Relaxed point defects in SiO2 (Immm)

Each is one defect in a periodic cell, named by the atoms that it adds and removes. Nearby atoms may have rearranged, and its site needn't be the most stable one. Unless it was free, the lattice is the bulk crystal's, which may come from another functional.

F in place of one O atom (FO71Si36, charge -1), loosely relaxed in r2SCAN:
108
Lattice="3.7538 7.1113 9.499 -3.7538 7.1113 -9.499 -15.0152 0 0" pbc="T T T"
O -11.165 5.773 -7.58
O -3.658 5.806 -7.547
O -3.593 8.42 -7.393
O -11.308 8.364 -7.347
Si -11.327 6.982 -6.511
Si -3.546 7.059 -6.529
F -14.349 8.419 -5.755
O -17.194 6.952 -5.69
O -12.644 6.747 -5.647
O -9.987 6.981 -5.584
O -4.855 7.035 -5.568
O -7.429 7.129 -4.952
O -12.983 3.533 -4.656
O -9.62 3.524 -4.657
O -2.181 3.54 -4.715
O -5.523 3.511 -4.629
Si -13.867 7.262 -4.585
Si -8.947 7.082 -4.367
Si -5.917 7.11 -4.361
Si -16.271 7.033 -4.312
O -13.586 5.892 -3.543
O -13.24 8.415 -3.547
O -9.214 8.407 -3.482
O -5.684 8.442 -3.486
O -1.817 8.354 -3.49
O -9.078 5.788 -3.408
O -5.735 5.836 -3.389
O -1.775 5.774 -3.38
Si -12.823 9.946 -3.365
Si -9.683 9.949 -3.382
Si -2.168 9.914 -3.397
Si -9.779 4.338 -3.261
Si -2.259 4.253 -3.26
Si -12.917 4.469 -3.32
Si -5.286 9.998 -3.349
Si -5.342 4.281 -3.22
O -11.241 10.051 -3.008
O -3.723 10.129 -2.989
O -11.337 4.509 -2.899
O -3.801 4.159 -2.753
O -1.271 10.64 -2.272
O -1.346 3.454 -2.198
O -8.81 10.684 -2.242
O -6.154 10.66 -2.167
O -8.987 3.54 -2.093
O -6.316 3.624 -2.116
O -13.705 3.673 -2.134
O -13.641 10.619 -2.132
Si -14.983 2.844 -1.613
Si -7.622 2.827 -1.589
Si -14.99 11.319 -1.591
Si -7.494 11.338 -1.573
O -7.589 2.785 0.014
O -0.025 2.875 -0.006
O -7.526 11.095 0.014
O -0.074 11.149 0.01
Si -7.538 2.766 1.622
Si 0.05 2.832 1.594
Si -7.525 11.31 1.609
Si -0.008 11.346 1.603
O -6.171 3.506 2.103
O -13.666 3.661 2.079
O -8.823 3.548 2.192
O -1.3 3.507 2.192
O -6.248 10.529 2.236
O -13.722 10.569 2.173
O -8.895 10.699 2.215
O -1.355 10.726 2.265
O -11.251 4.15 2.995
O -3.746 4.087 2.955
O -11.307 10.399 3.215
O -3.794 10.39 3.192
Si -5.327 4.23 3.27
Si -12.819 4.27 3.306
Si -9.684 4.28 3.333
Si -2.179 4.265 3.306
O -5.732 5.798 3.334
O -1.799 5.84 3.321
O -9.289 5.856 3.275
O -2.01 8.446 3.43
O -9.526 8.458 3.433
Si -12.862 10.019 3.42
Si -9.737 10.065 3.436
Si -2.23 10.051 3.435
O -13.223 5.828 3.462
O -13.012 8.412 3.498
O -5.439 8.384 3.543
Si -5.343 9.997 3.456
Si -9.088 7.131 4.237
Si -5.97 7.066 4.308
Si -1.584 7.132 4.27
Si 1.536 7.133 4.363
O 1.818 3.505 4.668
O -5.659 3.551 4.692
O -7.531 7.234 4.674
O -0.038 7.245 4.727
O -1.864 3.65 4.765
O -9.336 3.738 4.81
O -9.991 6.952 5.56
O -2.495 6.986 5.595
O -5.142 6.852 5.68
O -12.64 7.055 5.743
Si -3.794 7.028 6.558
Si -11.244 7.056 6.571
O -3.827 8.429 7.337
O -11.119 8.41 7.421
O -11.222 5.791 7.566
O -3.712 5.818 7.62

F in place of one O atom (FO71Si36, atomic moments summing to 0.5 μB), loosely relaxed in r2SCAN:
108
Lattice="3.7538 7.1113 9.499 -3.7538 7.1113 -9.499 -15.0152 0 0" pbc="T T T"
O -11.288 5.827 -7.626
O -3.903 8.32 -7.555
O -3.396 5.741 -7.304
O -11.315 8.429 -7.282
Si -11.298 7.011 -6.533
Si -3.748 7.101 -6.517
O -5.145 6.878 -5.727
O -12.626 6.87 -5.62
O -9.969 6.902 -5.615
O -2.559 7.452 -5.48
O -12.836 3.679 -4.862
O -9.482 3.53 -4.698
O -15.069 7.208 -4.703
O -7.529 7.278 -4.703
O -1.921 3.559 -4.629
F -16.665 10.719 -4.474
Si -13.513 7.065 -4.286
Si -9.079 7.094 -4.281
Si -5.965 7.079 -4.349
Si -16.605 7.257 -4.207
O -5.398 8.373 -3.57
O -13.035 8.381 -3.484
O -9.573 8.394 -3.458
Si -5.245 9.976 -3.458
O -5.767 5.791 -3.401
O -1.963 5.905 -3.422
Si -12.878 9.988 -3.402
Si -9.759 10.001 -3.401
Si -12.796 4.239 -3.348
Si -9.706 4.24 -3.263
O -13.328 5.77 -3.33
O -9.232 5.786 -3.347
Si -5.345 4.239 -3.242
Si -2.241 4.329 -3.248
O -1.799 8.495 -3.184
O -11.32 10.352 -3.173
Si -2.156 10.064 -3.117
O -3.735 10.32 -2.99
O -3.787 4.113 -2.854
O -11.264 4.175 -2.846
O -13.719 3.339 -2.385
O -6.267 10.538 -2.356
O -13.751 10.552 -2.17
O -8.899 10.624 -2.187
O -8.852 3.483 -2.131
O -6.211 3.58 -2.059
O -1.305 3.748 -2.075
O -1.369 10.778 -1.916
Si -15.071 2.805 -1.675
Si -7.518 11.303 -1.682
Si -7.518 2.779 -1.552
Si -14.947 11.38 -1.461
O -14.895 2.849 -0.082
O -7.411 11.181 -0.084
O -7.56 2.799 0.052
O -14.845 11.238 0.132
Si -0.023 2.76 1.515
Si -7.496 11.363 1.509
Si -7.48 2.824 1.654
Si 0.111 11.325 1.732
O -1.341 3.568 1.997
O -8.845 10.639 2.034
O -6.087 3.5 2.121
O -13.724 3.403 2.2
O -8.709 3.68 2.246
Si -12.696 4.667 2.24
O -6.199 10.691 2.199
O -13.728 10.387 2.319
O -1.323 10.804 2.277
O -11.244 4.126 2.722
O -3.702 4.205 2.915
O -3.764 10.277 3.069
O -11.219 10.399 3.13
Si -2.122 4.283 3.211
O -13.285 5.817 3.226
Si -9.754 4.302 3.298
Si -5.266 4.258 3.282
O -1.679 5.833 3.311
O -1.873 8.445 3.348
Si -9.648 10.07 3.308
O -5.765 5.794 3.379
O -5.613 8.418 3.385
O -9.428 8.475 3.427
Si -5.329 10.011 3.367
Si -2.202 10.029 3.386
O -9.431 5.871 3.489
Si -12.726 9.956 3.498
O -12.755 8.354 3.674
Si -1.473 7.146 4.225
Si 1.624 7.007 4.3
Si -5.986 7.122 4.272
Si -9.089 7.191 4.343
O -1.786 3.533 4.603
O -9.642 3.541 4.719
O -5.494 3.525 4.704
O 0.073 7.254 4.685
O -7.526 7.204 4.751
O -1.86 10.578 4.866
O -2.4 7.058 5.544
O -12.564 6.634 5.638
O -5.05 7.072 5.583
O -9.962 7.222 5.699
Si -3.713 7.066 6.487
Si -11.305 7.024 6.576
O -3.722 5.75 7.408
O -11.616 8.402 7.351
O -3.691 8.365 7.431
O -11.087 5.831 7.638
